Relaxed structures from a DFT study of N on O's site in amorphous In-Ga-Zn oxide (In:Ga:Zn = 3:2:1)

They can include metastable forms and reference structures, such as a clean host or a free molecule. Learned potentials proposed many of the starting structures, and made any amorphous part.

A periodic cell (Ga24In36NO101Zn12, charge -1), relaxed in HSE06:
174
Lattice="13.0706 0 0 0 13.0706 0 0 0 13.0706" pbc="T T T"
Ga 10.943 2.082 0.164
O 6.993 12.287 0.161
O 12.089 9.252 0.263
O 10.364 12.088 0.343
Ga 5.438 11.273 0.375
Zn 8.138 2.512 0.699
O 8.788 9.261 0.729
In 12.263 11.359 0.713
O 6.236 1.798 0.9
O 0.632 3.071 0.92
O 10.285 3.681 0.896
O 3.214 1.383 1.018
O 4.494 4.079 1.092
Ga 7.848 5.871 1.07
Zn 4.544 6.029 1.109
Zn 0.618 8.312 1.095
O 3.865 11.84 1.158
In 10.502 8.074 1.266
O 5.917 9.777 1.362
O 6.45 6.919 1.478
O 7.648 4.15 1.587
Ga 0.041 5.351 1.595
O 0.926 12.23 1.58
O 11.451 1.193 1.674
In 2.582 3.44 1.677
O 9.63 6.09 1.688
Ga 7.127 0.107 1.833
In 3.799 9.468 2.048
O 1.774 5.365 2.216
O 12.366 7.09 2.172
O 8.503 1.28 2.271
O 1.691 9.344 2.308
Ga 4.089 0.404 2.377
O 8.249 11.704 2.445
In 10.04 12.783 2.395
In 5.979 3.384 2.479
O 4.08 7.368 2.534
In 7.759 9.754 2.461
Ga 10.251 4.491 2.634
In 12.819 2.308 2.73
O 11.515 11.227 2.74
O 12.144 4.359 2.863
O 5.722 12.73 2.967
O 4.626 2.03 3.296
O 9.911 8.629 3.284
Ga 1.236 12.381 3.372
Zn 2.572 6.598 3.488
O 1.628 2.922 3.586
O 5.058 4.963 3.573
In 5.958 6.906 3.67
O 2.885 0.051 3.756
O 7.285 8.505 3.934
Ga 11.081 9.92 3.938
O 0.035 0.631 3.989
O 4.3 10.095 3.967
Ga 12.153 7.033 4.056
Ga 1.172 9.457 4.08
Zn 8.842 1.92 4.16
O 9.925 3.53 4.153
O 7.799 5.916 4.164
O 12.509 8.828 4.345
O 9.806 0.186 4.523
Ga 8.981 7.296 4.506
O 7.025 2.76 4.557
Zn 0.956 4.386 4.702
O 10.616 6.248 4.652
O 1.065 11.145 4.694
Zn 2.321 1.589 4.845
In 5.471 11.596 4.774
Ga 5.499 1.784 4.901
O 0.432 6.22 4.916
O 2.228 8.161 4.85
Ga 4.355 4.529 5.174
O 2.768 5.431 5.279
In 11.776 12.784 5.265
O 7.388 10.932 5.36
O 10.782 10.856 5.441
Zn 7.501 4.569 5.571
Zn 3.914 8.919 5.616
O 3.957 2.717 5.65
O 5.407 7.561 5.693
O 5.759 0.316 5.915
O 12.787 3.611 5.997
In 10.825 4.474 5.965
O 8.715 8.069 6.138
In 6.853 9.035 6.097
Ga 1.772 6.84 6.189
In 9.052 11.728 6.174
O 5.686 4.839 6.376
O 4.956 10.383 6.537
O 1.556 1.199 6.604
O 11.384 1.384 6.553
O 8.946 4.536 6.843
Ga 13.062 2.099 7.034
O 12.587 12.035 7.018
O 3.251 7.686 7.248
O 8.798 0.361 7.373
In 1.517 12.139 7.422
In 4.817 6.321 7.536
In 3.769 2.821 7.684
O 11.293 8.295 7.677
In 6.804 0.676 7.778
O 0.87 6.834 7.758
In 12.037 10.184 7.756
O 9.787 10.651 7.941
Ga 10.418 1.121 8.057
O 5.75 2.395 8.114
O 11.3 5 8.131
In 9.283 8.538 8.067
O 7.237 9.116 8.199
O 1.129 10.057 8.168
Ga 4.796 11.119 8.2
O 3.435 12.362 8.221
O 3.625 4.758 8.345
Zn 12.136 6.74 8.4
O 12.719 2.004 8.845
In 9.224 4.954 8.905
In 2.03 8.112 8.907
O 6.164 12.152 8.857
O 9.874 2.537 9.099
O 5.577 6.911 9.344
O 2.831 2.347 9.373
O 1.064 12.61 9.428
O 4.687 9.744 9.45
O 10.781 0.05 9.628
O 9.037 7.071 9.561
Ga 6.174 8.639 9.58
Ga 6.358 3.041 9.737
In 11.848 3.612 9.742
O 7.354 4.554 9.697
Zn 9.887 11.243 9.775
O 11.955 10.383 9.948
In 2.953 0.423 10.088
O 7.234 1.443 10.064
In 2.971 4.296 10.307
O 12.569 7.358 10.283
In 0.98 10.708 10.4
In 12.7 0.465 10.566
In 9.214 1.163 10.603
O 2.47 6.323 10.56
O 0.616 4.117 10.735
O 10.353 4.604 10.703
N 2.296 9.046 10.74
O 8.476 12.186 10.895
In 6.371 12.685 10.913
O 5.197 3.806 10.997
In 6.205 5.785 11.017
O 9.496 9.58 11.046
In 11.499 8.822 11.244
Ga 3.828 10.155 11.177
O 4.688 0.826 11.288
Ga 8.706 7.759 11.281
O 6.894 8.278 11.289
O 2.824 11.726 11.345
In 0.555 6.1 11.486
O 1.487 1.128 11.647
O 5.482 10.915 11.659
O 12.059 2.143 11.76
Ga 2.994 7.621 11.936
O 0.107 11.903 12.005
Ga 0.928 2.833 12.144
O 2.713 3.525 12.27
O 8.014 5.989 12.269
O 4.698 6.654 12.307
O 10.279 7.375 12.307
O 9.299 1.718 12.51
In 4.59 2.432 12.633
In 10.321 5.276 12.573
In 8.806 11.021 12.632
O 3.895 9.097 12.904
O 12.376 5.43 13.006
O 1.569 7.143 13.022
Zn 5.849 8.275 13.029
In 2.157 12.757 13.069
